Relaxed structures from a DFT study of C at the coincidence interface of Cu(111) with O-terminated α-quartz SiO2(0001)

They can include metastable forms and reference structures, such as a clean host or a free molecule. Learned potentials proposed many of the starting structures, and made any amorphous part.

A periodic cell (CCu86O36Si15), relaxed in r2SCAN with the first 21 atoms held:
138
Lattice="7.585 4.3792 0 -7.585 4.3792 0 0.9284 1.6236 25.1475" pbc="T T T"
Si -5.202 5.273 21.644
Si -0.145 5.273 21.644
Si 4.911 5.273 21.644
O -0.626 3.957 22.442
O 4.431 3.957 22.442
O 1.903 8.336 22.442
O -5.014 6.44 22.781
O 0.042 6.44 22.781
O 5.099 6.44 22.781
Cu -2.304 3.803 23.806
Cu 2.752 3.803 23.806
Cu 0.224 8.182 23.806
Cu 0.218 3.717 24.172
Cu -6.228 5.935 24.248
Cu -3.625 5.899 24.156
Cu -1.172 5.935 24.248
Cu 1.432 5.899 24.156
Cu 3.885 5.936 24.248
Cu 6.489 5.899 24.156
Cu -2.31 8.096 24.172
Cu 2.747 8.097 24.172
Cu -2.025 1.402 1.005
Cu 0.529 1.422 1.017
Cu -3.303 3.563 0.987
Cu 1.754 3.563 0.988
Cu -4.555 5.78 1.009
Cu -2.001 5.802 1.016
Cu 0.502 5.782 1.006
Cu 3.06 5.804 1.012
Cu -0.773 7.943 0.989
Cu -5.81 3.575 1.073
Cu -0.752 3.576 1.067
Cu 4.303 3.574 1.069
Cu -2.012 2.859 3.075
Cu 0.533 2.862 3.103
Cu 3.041 2.857 3.082
Cu -3.269 5.043 3.071
Cu 1.792 5.049 3.061
Cu 6.849 5.047 3.075
Cu -5.795 5.053 3.083
Cu -0.736 5.057 3.073
Cu 4.323 5.054 3.072
Cu -1.994 7.241 3.098
Cu 0.515 7.238 3.09
Cu 3.062 7.239 3.107
Cu -0.733 2.133 5.135
Cu -1.987 4.325 5.123
Cu 0.543 4.338 5.141
Cu 3.071 4.325 5.12
Cu -3.258 6.51 5.126
Cu 1.798 6.507 5.141
Cu 4.347 6.509 5.15
Cu 0.536 8.7 5.147
Cu 1.807 2.13 5.155
Cu -4.52 4.326 5.155
Cu 5.596 4.325 5.153
Cu -0.725 6.513 5.162
Cu 0.565 1.402 7.183
Cu -3.223 3.599 7.199
Cu -0.719 3.599 7.172
Cu 1.838 3.598 7.19
Cu 4.346 3.578 7.182
Cu -4.508 5.776 7.234
Cu -1.983 5.78 7.185
Cu 0.562 5.797 7.248
Cu 3.089 5.766 7.17
Cu 5.638 5.777 7.25
Cu -0.696 7.979 7.236
Cu 1.82 7.982 7.196
Cu 0.538 2.898 9.143
Cu 4.368 5.006 9.229
Cu -0.735 5.062 9.238
Cu -1.977 7.223 9.229
Cu 3.111 7.185 9.151
Cu -1.939 2.851 9.325
Cu 3.108 2.863 9.282
Cu -3.219 5.05 9.281
Cu 1.845 5.053 9.312
Cu 7.023 5.075 9.373
Cu 0.636 7.294 9.364
C 1.115 8.956 10.297
Cu 1.664 1.937 11.008
Cu -4.694 4.241 11.039
Cu 0.424 4.233 11.177
Cu 5.508 4.255 11.233
Cu 4.233 6.395 11.177
Cu -0.817 6.409 11.25
Cu -2.128 4.229 11.428
Cu 2.954 4.186 11.428
Cu -3.346 6.432 11.399
Cu 1.718 6.386 11.448
Cu -0.844 2.068 11.481
Cu 0.402 8.529 11.951
Cu 1.131 3.099 13.226
Cu 3.561 7.547 13.227
O -0.447 2.189 13.435
O -2.438 4.037 13.446
O 2.633 4.105 13.448
O -3.127 6.555 13.416
O 1.99 6.634 13.425
Cu -1.589 7.54 13.391
O -0.025 8.375 13.81
Si -2.738 5.317 14.387
Si 2.32 5.375 14.396
Si 7.385 5.423 14.55
O -1.42 5.762 15.232
O 1.171 1.449 15.315
O 3.622 5.796 15.275
O -3.925 4.96 15.428
O 1.101 5.015 15.398
O 6.182 5.263 15.596
Si -0.247 5.281 16.243
Si -5.248 5.277 16.294
Si 4.767 5.384 16.338
O -0.695 3.887 16.925
O 4.405 3.947 16.973
O 1.866 8.269 16.957
O -0.008 6.441 17.338
O -4.968 6.418 17.391
O 4.91 6.535 17.454
Si -1.617 3.212 18.078
Si 3.495 3.202 18.086
Si 0.927 7.548 18.061
O 2.512 4.294 18.748
O -0.01 8.667 18.746
O -2.499 4.371 18.759
O -0.635 2.46 19.115
O 1.883 6.835 19.142
O -3.122 6.915 19.186
Si 7.442 5.477 19.842
Si -2.657 5.529 19.874
Si 2.383 5.474 19.855
O -6.289 5.738 20.528
O 3.821 5.741 20.535
O -1.22 5.78 20.551
O -3.761 5.04 20.938
O 1.291 5.009 20.942
O 6.346 5.029 20.932

A periodic cell (CCu86O36Si15), relaxed in r2SCAN with the first 21 atoms held:
138
Lattice="7.585 4.3792 0 -7.585 4.3792 0 0.9284 1.6236 25.1475" pbc="T T T"
Si -5.202 5.273 21.644
Si -0.145 5.273 21.644
Si 4.911 5.273 21.644
O -0.626 3.957 22.442
O 4.431 3.957 22.442
O 1.903 8.336 22.442
O -5.014 6.44 22.781
O 0.042 6.44 22.781
O 5.099 6.44 22.781
Cu -2.304 3.803 23.806
Cu 2.752 3.803 23.806
Cu 0.224 8.182 23.806
Cu 0.218 3.717 24.172
Cu -6.228 5.935 24.248
Cu -3.625 5.899 24.156
Cu -1.172 5.935 24.248
Cu 1.432 5.899 24.156
Cu 3.885 5.936 24.248
Cu 6.489 5.899 24.156
Cu -2.31 8.096 24.172
Cu 2.747 8.097 24.172
Cu -2.05 1.394 1.018
Cu 0.503 1.411 1.032
Cu -3.323 3.555 0.993
Cu 1.735 3.554 0.991
Cu -4.578 5.772 1.019
Cu -2.026 5.79 1.03
Cu 0.477 5.772 1.015
Cu 3.031 5.791 1.034
Cu -0.793 7.935 0.996
Cu -5.83 3.567 1.083
Cu -0.776 3.566 1.083
Cu 4.28 3.567 1.08
Cu -2.059 2.842 3.101
Cu 0.491 2.843 3.121
Cu 3 2.846 3.104
Cu -5.836 5.038 3.104
Cu -3.31 5.029 3.094
Cu -0.783 5.037 3.099
Cu 1.744 5.029 3.087
Cu 4.276 5.039 3.102
Cu 6.804 5.029 3.092
Cu -2.041 7.224 3.118
Cu 0.474 7.221 3.102
Cu 3.021 7.225 3.128
Cu -0.793 2.107 5.162
Cu 1.744 2.109 5.187
Cu -4.578 4.302 5.19
Cu -2.054 4.295 5.171
Cu 0.472 4.302 5.172
Cu 3 4.308 5.173
Cu 5.533 4.303 5.177
Cu -3.321 6.491 5.168
Cu -0.788 6.488 5.176
Cu 1.739 6.486 5.168
Cu 4.274 6.487 5.193
Cu 0.48 8.676 5.17
Cu 0.475 1.363 7.233
Cu -0.791 3.55 7.235
Cu 4.257 3.571 7.237
Cu -2.059 5.747 7.23
Cu 0.472 5.751 7.241
Cu -0.786 7.943 7.242
Cu -3.308 3.557 7.278
Cu 1.739 3.571 7.252
Cu -4.58 5.759 7.261
Cu 3.003 5.773 7.256
Cu 5.538 5.751 7.264
Cu 1.741 7.935 7.251
Cu 0.467 2.811 9.287
Cu 3.013 2.866 9.35
Cu -5.858 4.991 9.32
Cu -0.828 4.993 9.276
Cu 1.747 5.045 9.326
Cu 4.241 5.029 9.311
Cu 6.83 5.02 9.341
Cu -2.071 7.211 9.266
Cu 0.475 7.195 9.323
Cu -2.026 2.805 9.366
Cu -3.302 5.026 9.353
Cu 2.999 7.232 9.398
C -4.575 5.138 10.82
Cu 0.417 4.294 11.238
Cu 1.702 2.091 11.333
Cu 5.522 4.289 11.253
Cu -0.831 6.445 11.251
Cu 4.285 6.399 11.339
Cu -2.078 4.257 11.435
Cu 2.983 4.286 11.446
Cu 1.671 6.418 11.443
Cu -0.792 2.111 11.502
Cu -3.324 6.506 11.549
Cu 0.466 8.629 11.451
Cu -4.634 3.949 12.281
O -2.758 4.057 13.253
O 2.229 6.862 13.337
Cu 1.106 3.332 13.38
O 2.657 4.285 13.399
Cu -1.504 7.58 13.374
O 0.048 8.531 13.418
O -0.434 2.357 13.52
O -3.045 6.639 13.562
Si -2.689 5.242 14.336
Si 2.524 5.627 14.323
Si 7.508 5.425 14.413
O -1.223 5.518 15.015
O -6.237 5.738 15.129
O 3.893 5.859 15.142
O 1.336 5.267 15.395
O -3.737 4.967 15.536
O 6.382 5.071 15.517
Si -5.138 5.301 16.247
Si -0.088 5.345 16.159
Si 4.968 5.389 16.242
O -0.429 3.989 16.978
O 4.481 4.034 16.969
O 1.935 8.348 16.987
O -0.035 6.594 17.189
O -4.961 6.533 17.27
O 5.181 6.59 17.289
Si -1.451 3.282 18.029
Si 3.538 3.251 18.027
Si 0.932 7.604 18.013
O 2.554 4.31 18.738
O -2.422 4.379 18.705
O -0.001 8.707 18.73
O -0.567 2.515 19.139
O 1.839 6.815 19.092
O -3.112 6.895 19.117
Si -2.65 5.521 19.832
Si 2.378 5.484 19.838
Si 7.449 5.503 19.838
O -6.297 5.743 20.55
O -1.238 5.782 20.566
O 3.801 5.761 20.554
O -3.779 5.041 20.886
O 1.282 5.015 20.925
O 6.333 5.044 20.908

A periodic cell (CCu86O36Si15), relaxed in r2SCAN with the first 21 atoms held:
138
Lattice="7.585 4.3792 0 -7.585 4.3792 0 0.9284 1.6236 25.1475" pbc="T T T"
Si -5.202 5.273 21.644
Si -0.145 5.273 21.644
Si 4.911 5.273 21.644
O -0.626 3.957 22.442
O 4.431 3.957 22.442
O 1.903 8.336 22.442
O -5.014 6.44 22.781
O 0.042 6.44 22.781
O 5.099 6.44 22.781
Cu -2.304 3.803 23.806
Cu 2.752 3.803 23.806
Cu 0.224 8.182 23.806
Cu 0.218 3.717 24.172
Cu -6.228 5.935 24.248
Cu -3.625 5.899 24.156
Cu -1.172 5.935 24.248
Cu 1.432 5.899 24.156
Cu 3.885 5.936 24.248
Cu 6.489 5.899 24.156
Cu -2.31 8.096 24.172
Cu 2.747 8.097 24.172
Cu -2.033 1.413 1.009
Cu 0.526 1.431 1.014
Cu -3.306 3.573 0.993
Cu 1.751 3.574 0.992
Cu -4.559 5.792 1.01
Cu -2.001 5.811 1.016
Cu 0.498 5.789 1.011
Cu 3.055 5.81 1.019
Cu -0.777 7.953 0.991
Cu -5.813 3.585 1.072
Cu -0.758 3.585 1.074
Cu 4.3 3.586 1.074
Cu -2.022 2.878 3.092
Cu 0.525 2.876 3.103
Cu 3.038 2.878 3.09
Cu -5.801 5.072 3.081
Cu -3.27 5.067 3.074
Cu -0.744 5.071 3.088
Cu 1.785 5.061 3.078
Cu 4.313 5.072 3.089
Cu 6.839 5.066 3.07
Cu -2 7.259 3.105
Cu 0.509 7.254 3.084
Cu 3.053 7.257 3.106
Cu -0.742 2.155 5.146
Cu -4.521 4.355 5.146
Cu -3.255 6.542 5.146
Cu 1.79 6.529 5.145
Cu 0.528 8.725 5.137
Cu 1.803 2.158 5.154
Cu -1.998 4.347 5.153
Cu 0.531 4.341 5.154
Cu 3.062 4.348 5.156
Cu 5.59 4.353 5.157
Cu -0.726 6.533 5.164
Cu 4.319 6.538 5.166
Cu 0.546 1.438 7.181
Cu -3.248 3.636 7.236
Cu -0.727 3.62 7.219
Cu 1.82 3.622 7.233
Cu 4.343 3.632 7.222
Cu -4.485 5.83 7.212
Cu -1.976 5.811 7.215
Cu 0.548 5.785 7.225
Cu 3.067 5.81 7.225
Cu 5.582 5.828 7.23
Cu -0.717 8.003 7.224
Cu 1.815 8.001 7.181
Cu -5.743 5.098 9.191
Cu 6.86 5.121 9.231
Cu 0.579 7.244 9.233
Cu -1.965 2.924 9.329
Cu 0.545 2.895 9.252
Cu 3.12 2.917 9.322
Cu -3.206 5.12 9.327
Cu -0.734 5.087 9.307
Cu 1.842 5.099 9.336
Cu 4.336 5.069 9.315
Cu -1.979 7.27 9.285
Cu 3.07 7.274 9.266
Cu 1.834 2.15 11.216
Cu -4.507 4.385 11.232
Cu 0.532 4.357 11.245
Cu 0.618 8.785 11.157
Cu 5.651 4.361 11.331
Cu -0.687 6.512 11.337
Cu 4.341 6.523 11.254
Cu -0.693 2.15 11.424
Cu 3.084 4.368 11.449
Cu -1.972 4.339 11.469
Cu -3.234 6.57 11.498
Cu 1.821 6.6 11.489
C -0.481 8.01 12.494
Cu 1.018 3.153 13.33
O -2.305 4.18 13.438
O 2.485 4.225 13.367
O -3.126 6.696 13.399
Cu 3.698 7.655 13.35
O -0.466 2.074 13.473
O 2.086 6.808 13.55
O -0.35 8.197 13.743
Si -2.632 5.52 14.337
Si 2.369 5.46 14.408
Si 7.384 5.309 14.551
O -6.303 5.502 15.131
O 3.779 5.715 15.183
O -1.299 5.88 15.195
O -3.754 5.018 15.447
O 1.206 5.086 15.471
O 6.318 5.141 15.712
Si -5.136 5.225 16.238
Si -0.198 5.356 16.238
Si 4.843 5.336 16.337
O -0.669 3.956 16.908
O 4.418 3.946 17.014
O 2.019 8.256 17.01
O -5.039 6.476 17.259
O 0.04 6.498 17.353
O 4.966 6.548 17.389
Si -1.584 3.234 18.04
Si 3.447 3.185 18.056
Si 0.999 7.578 18.075
O 2.482 4.282 18.741
O 0.056 8.709 18.73
O -2.496 4.347 18.756
O -0.607 2.482 19.084
O -3.205 6.849 19.157
O 1.902 6.841 19.183
Si 7.455 5.506 19.831
Si -2.67 5.502 19.869
Si 2.379 5.456 19.857
O 3.818 5.715 20.533
O -6.286 5.766 20.541
O -1.235 5.779 20.554
O -3.762 5.013 20.948
O 1.286 4.997 20.945
O 6.343 5.05 20.907

A periodic cell (CCu86O36Si15), relaxed in r2SCAN with the first 21 atoms held:
138
Lattice="7.585 4.3792 0 -7.585 4.3792 0 0.9284 1.6236 25.1475" pbc="T T T"
Si -5.202 5.273 21.644
Si -0.145 5.273 21.644
Si 4.911 5.273 21.644
O -0.626 3.957 22.442
O 4.431 3.957 22.442
O 1.903 8.336 22.442
O -5.014 6.44 22.781
O 0.042 6.44 22.781
O 5.099 6.44 22.781
Cu -2.304 3.803 23.806
Cu 2.752 3.803 23.806
Cu 0.224 8.182 23.806
Cu 0.218 3.717 24.172
Cu -6.228 5.935 24.248
Cu -3.625 5.899 24.156
Cu -1.172 5.935 24.248
Cu 1.432 5.899 24.156
Cu 3.885 5.936 24.248
Cu 6.489 5.899 24.156
Cu -2.31 8.096 24.172
Cu 2.747 8.097 24.172
Cu -2.031 1.398 1.017
Cu 0.523 1.418 1.021
Cu -3.309 3.56 0.993
Cu 1.751 3.558 0.995
Cu -4.558 5.776 1.016
Cu -2.007 5.795 1.027
Cu 0.496 5.776 1.016
Cu 3.052 5.796 1.025
Cu -0.775 7.938 0.992
Cu -5.814 3.569 1.077
Cu -0.759 3.572 1.079
Cu 4.3 3.574 1.077
Cu -2.029 2.855 3.095
Cu 0.522 2.853 3.112
Cu 3.04 2.854 3.097
Cu -5.802 5.044 3.088
Cu -3.274 5.037 3.088
Cu -0.748 5.045 3.101
Cu 1.782 5.034 3.086
Cu 4.312 5.048 3.102
Cu 6.84 5.039 3.082
Cu -1.997 7.236 3.11
Cu 0.509 7.225 3.099
Cu 3.05 7.228 3.12
Cu -0.754 2.127 5.143
Cu -3.25 6.508 5.144
Cu 1.797 2.123 5.153
Cu -4.525 4.311 5.166
Cu -2.007 4.31 5.174
Cu 0.524 4.31 5.176
Cu 3.06 4.313 5.171
Cu 5.591 4.318 5.175
Cu -0.731 6.499 5.187
Cu 1.788 6.48 5.165
Cu 4.32 6.504 5.191
Cu 0.527 8.683 5.151
Cu 0.521 1.4 7.161
Cu -0.73 3.572 7.232
Cu 1.813 3.579 7.241
Cu 4.341 3.583 7.229
Cu -4.478 5.795 7.188
Cu -1.988 5.754 7.235
Cu 1.805 7.923 7.189
Cu -3.253 3.58 7.295
Cu 0.537 5.767 7.282
Cu 3.077 5.774 7.265
Cu 5.597 5.77 7.258
Cu -0.71 7.956 7.273
Cu -5.766 5.054 9.067
Cu 0.557 2.795 9.266
Cu 3.099 2.842 9.349
Cu -0.732 4.992 9.304
Cu 1.835 5.026 9.324
Cu 4.323 5.008 9.312
Cu 6.873 5.043 9.336
Cu -1.988 7.177 9.281
Cu -1.954 2.819 9.364
Cu -3.236 5.037 9.402
Cu 0.571 7.263 9.416
Cu 3.083 7.258 9.412
C 1.93 8.403 10.685
Cu 1.87 1.737 11.231
Cu 0.555 4.188 11.229
Cu 5.621 4.198 11.261
Cu 4.412 6.31 11.336
Cu -0.73 6.364 11.306
Cu -1.918 4.189 11.439
Cu 1.809 6.35 11.439
Cu -0.662 1.997 11.484
Cu 3.055 4.159 11.462
Cu -3.218 6.409 11.483
Cu 0.521 8.46 11.935
Cu -4.349 4.007 12.077
O -2.77 3.954 13.224
Cu 1.232 3.153 13.317
O 2.185 6.776 13.316
O 2.72 4.205 13.419
Cu -1.621 7.508 13.448
O -0.381 2.271 13.47
O -3.144 6.509 13.489
O -0.085 8.416 13.747
Si -2.759 5.151 14.313
Si 2.464 5.555 14.314
Si 7.446 5.447 14.537
O -1.312 5.478 15.004
O -6.278 5.778 15.201
O 3.779 5.855 15.209
O 1.247 5.15 15.345
O -3.81 4.871 15.5
O 6.319 5.292 15.663
Si -0.157 5.272 16.133
Si -5.169 5.254 16.268
Si 4.854 5.436 16.321
O -0.54 3.916 16.936
O 4.452 4.016 16.978
O 1.872 8.3 16.974
O -0.065 6.515 17.176
O -4.915 6.45 17.315
O 4.984 6.604 17.421
Si 3.534 3.222 18.048
Si 0.888 7.541 18.006
Si -1.523 3.253 18.053
O 2.526 4.267 18.748
O -2.417 4.4 18.742
O -0.032 8.643 18.744
O -0.587 2.463 19.105
O 1.817 6.769 19.077
O -3.099 6.919 19.156
Si 2.373 5.454 19.837
Si 7.444 5.466 19.828
Si -2.644 5.541 19.86
O -6.294 5.717 20.53
O 3.8 5.743 20.544
O -1.227 5.806 20.575
O -3.768 5.049 20.91
O 1.285 4.999 20.938
O 6.337 5.039 20.92

A slab (CCu86O36Si15), relaxed in r2SCAN with the first 21 atoms held:
138
Lattice="7.585 4.3792 0 -7.585 4.3792 0 0 0 38.24" pbc="T T F"
Si -5.202 5.273 15.037
Si -0.145 5.273 15.037
Si 4.911 5.273 15.037
O -5.682 3.957 15.834
O -0.626 3.957 15.834
O 4.431 3.957 15.834
O -2.486 2.061 16.173
O 2.571 2.061 16.173
O 0.042 6.44 16.173
Cu -2.304 3.803 17.198
Cu 2.752 3.803 17.198
Cu 0.224 8.182 17.198
Cu -1.096 1.52 17.548
Cu -3.625 5.899 17.548
Cu 1.432 5.899 17.548
Cu 1.357 1.556 17.64
Cu -4.838 3.718 17.564
Cu 0.218 3.717 17.564
Cu 5.275 3.717 17.564
Cu -1.172 5.935 17.64
Cu 3.885 5.936 17.64
O -0.528 1.849 6.505
O -3.057 6.229 6.505
O 2 6.228 6.505
O -0.756 3.027 7.582
O 4.3 3.027 7.582
O 1.772 7.406 7.582
Si -0.22 1.569 8.069
Si -2.748 5.949 8.069
Si 2.308 5.949 8.069
O 1.272 1.401 8.599
O -1.256 5.781 8.599
O 3.801 5.781 8.6
O -3.753 5.073 8.976
O 1.304 5.073 8.976
O 6.36 5.072 8.975
Si -5.201 5.307 9.665
Si -0.145 5.307 9.665
Si 4.912 5.306 9.665
O -5.659 3.918 10.358
O -0.604 3.919 10.357
O 4.454 3.918 10.357
O -2.515 2.099 10.775
O 2.54 2.1 10.774
O 0.012 6.479 10.774
Si -1.568 3.216 11.455
Si 3.488 3.216 11.455
Si 0.96 7.596 11.455
O -2.508 4.34 12.132
O 2.55 4.341 12.131
O 0.021 8.721 12.131
O -0.623 2.506 12.558
O -3.152 6.884 12.558
O 1.904 6.884 12.559
Si -0.14 1.126 13.243
Si -2.668 5.505 13.243
Si 2.389 5.505 13.243
O -1.239 5.76 13.95
O 1.289 1.381 13.95
O 3.817 5.761 13.95
O -3.767 5.027 14.326
O 1.289 5.026 14.327
O 6.345 5.027 14.326
Cu 0.136 0.807 19.529
Cu -2.392 5.187 19.53
Cu 2.664 5.186 19.529
Cu -3.623 3.043 19.565
Cu -1.12 3.026 19.552
Cu 1.437 3.045 19.561
Cu 3.939 3.023 19.553
Cu -4.902 5.198 19.615
Cu 0.157 5.197 19.619
Cu 5.213 5.198 19.613
Cu -1.094 7.423 19.567
Cu 1.41 7.405 19.551
Cu -2.38 2.297 21.626
Cu 0.15 2.294 21.618
Cu 2.678 2.296 21.626
Cu -6.185 4.482 21.631
Cu -3.636 4.484 21.646
Cu -1.126 4.485 21.636
Cu 3.935 4.48 21.631
Cu -2.376 6.666 21.626
Cu 0.152 6.677 21.627
Cu 2.677 6.666 21.62
Cu 1.424 4.482 21.653
Cu 6.478 4.486 21.653
Cu -1.116 1.578 23.698
Cu 1.413 1.57 23.694
Cu 2.688 3.744 23.706
Cu -4.912 3.751 23.681
Cu -2.375 3.755 23.702
Cu 0.151 3.762 23.698
Cu 5.214 3.751 23.698
Cu -3.64 5.946 23.695
Cu 1.413 5.944 23.704
Cu 3.947 5.938 23.694
Cu -1.1 5.95 23.708
Cu 0.15 8.131 23.711
Cu -3.646 3.021 25.739
Cu -4.911 5.214 25.741
Cu -2.361 5.226 25.749
Cu 0.135 0.844 25.753
Cu -1.114 3.043 25.769
Cu 1.414 3.034 25.771
Cu 3.958 3.015 25.77
Cu 0.157 5.218 25.808
Cu 2.678 5.198 25.753
Cu 5.215 5.211 25.773
Cu -1.108 7.409 25.805
Cu 1.407 7.399 25.76
Cu -2.378 2.309 27.811
Cu 0.134 2.31 27.807
Cu 2.688 2.289 27.811
Cu -6.193 4.498 27.78
Cu -3.613 4.502 27.764
Cu 3.947 4.463 27.807
Cu 2.679 6.649 27.78
Cu -1.12 4.495 27.859
Cu 1.422 4.5 27.893
Cu 6.489 4.483 27.893
Cu -2.373 6.666 27.86
Cu 0.169 6.686 27.9
Cu -4.864 3.78 29.673
Cu 1.362 1.654 29.805
Cu 3.993 5.857 29.804
Cu -1.127 1.575 29.906
Cu -2.402 3.721 29.944
Cu 2.679 3.74 29.909
Cu 5.21 3.724 29.894
Cu 0.123 3.776 29.892
Cu -3.685 5.943 29.943
Cu -1.153 5.924 29.901
Cu 1.426 5.939 30.073
Cu 0.146 8.15 30.08
C 1.574 7.501 31.234
Cu -4.244 2.675 31.72
Cu -5.499 4.873 31.719

A slab (Cu87O36Si15), relaxed in r2SCAN with the first 21 atoms held:
138
Lattice="7.585 4.3792 0 -7.585 4.3792 0 0 0 38.24" pbc="T T F"
Si -5.202 5.273 15.037
Si -0.145 5.273 15.037
Si 4.911 5.273 15.037
O -5.682 3.957 15.834
O -0.626 3.957 15.834
O 4.431 3.957 15.834
O -2.486 2.061 16.173
O 2.571 2.061 16.173
O 0.042 6.44 16.173
Cu -2.304 3.803 17.198
Cu 2.752 3.803 17.198
Cu 0.224 8.182 17.198
Cu -1.096 1.52 17.548
Cu -3.625 5.899 17.548
Cu 1.432 5.899 17.548
Cu 1.357 1.556 17.64
Cu -4.838 3.718 17.564
Cu 0.218 3.717 17.564
Cu 5.275 3.717 17.564
Cu -1.172 5.935 17.64
Cu 3.885 5.936 17.64
O -0.528 1.844 6.5
O -3.054 6.218 6.497
O 2 6.231 6.502
O -0.761 3.022 7.577
O 4.301 3.021 7.57
O 1.771 7.405 7.583
Si -0.222 1.566 8.065
Si -2.749 5.945 8.063
Si 2.307 5.946 8.065
O 1.27 1.401 8.597
O -1.258 5.779 8.598
O 3.799 5.775 8.596
O -3.756 5.071 8.97
O 1.301 5.067 8.968
O 6.358 5.067 8.97
Si -5.203 5.305 9.662
Si -0.146 5.304 9.661
Si 4.911 5.303 9.661
O -5.661 3.917 10.355
O -0.605 3.916 10.355
O 4.453 3.915 10.355
O -2.516 2.097 10.77
O 2.54 2.098 10.771
O 0.014 6.476 10.77
Si -1.569 3.213 11.453
Si 3.488 3.214 11.453
Si 0.96 7.593 11.453
O -2.507 4.336 12.133
O 2.551 4.338 12.132
O 0.021 8.715 12.132
O -0.623 2.501 12.554
O -3.152 6.88 12.555
O 1.905 6.881 12.555
Si -0.14 1.123 13.242
Si -2.667 5.502 13.243
Si 2.389 5.503 13.243
O 1.289 1.379 13.949
O -1.239 5.759 13.949
O 3.817 5.76 13.95
O -3.767 5.026 14.327
O 1.29 5.026 14.327
O 6.346 5.026 14.327
Cu 0.139 0.81 19.531
Cu -2.388 5.19 19.531
Cu 2.668 5.188 19.531
Cu 1.412 7.407 19.549
Cu -3.616 3.046 19.561
Cu -1.115 3.028 19.55
Cu 1.438 3.045 19.562
Cu 3.943 3.026 19.551
Cu -4.897 5.201 19.614
Cu 0.161 5.199 19.616
Cu 5.215 5.199 19.615
Cu -1.089 7.426 19.563
Cu -2.371 2.299 21.625
Cu 0.155 2.293 21.622
Cu 2.685 2.3 21.625
Cu -6.176 4.484 21.627
Cu -3.628 4.486 21.645
Cu -1.117 4.485 21.632
Cu 3.938 4.482 21.633
Cu -2.369 6.672 21.621
Cu 0.156 6.679 21.625
Cu 2.685 6.671 21.614
Cu 1.429 4.483 21.652
Cu 6.483 4.488 21.652
Cu -1.109 1.573 23.706
Cu 1.424 1.568 23.691
Cu 2.691 3.749 23.713
Cu -4.898 3.756 23.68
Cu -2.364 3.756 23.7
Cu 0.158 3.756 23.695
Cu 5.215 3.756 23.696
Cu -1.098 5.949 23.701
Cu 1.425 5.949 23.693
Cu 3.954 5.945 23.691
Cu -3.63 5.951 23.693
Cu 0.162 8.135 23.701
Cu -3.63 3.028 25.744
Cu -4.893 5.218 25.746
Cu 0.159 0.842 25.76
Cu -1.102 3.034 25.776
Cu 1.422 3.023 25.77
Cu 3.96 3.024 25.776
Cu -2.359 5.222 25.757
Cu 0.171 5.217 25.77
Cu 2.692 5.213 25.759
Cu 5.213 5.217 25.772
Cu -1.099 7.414 25.769
Cu 1.429 7.408 25.75
Cu -2.371 2.307 27.825
Cu 0.156 2.299 27.839
Cu 2.696 2.288 27.824
Cu -6.156 4.494 27.802
Cu -3.617 4.494 27.8
Cu -1.089 4.504 27.834
Cu 1.442 4.479 27.836
Cu 3.954 4.48 27.839
Cu 6.485 4.503 27.837
Cu -2.345 6.679 27.835
Cu 0.18 6.687 27.821
Cu 2.699 6.674 27.802
Cu -4.884 3.762 29.797
Cu -1.127 1.59 29.908
Cu 1.396 1.593 29.88
Cu 2.698 3.724 29.909
Cu -2.317 3.782 29.876
Cu 0.169 3.76 29.882
Cu 5.226 3.761 29.882
Cu 1.432 5.908 29.873
Cu 3.962 5.906 29.881
Cu -3.585 5.974 29.874
Cu -1.063 5.968 29.904
Cu 0.132 8.159 29.878
Cu -3.653 3.06 31.734
Cu -4.877 5.175 31.734
Cu 1.488 7.434 31.732
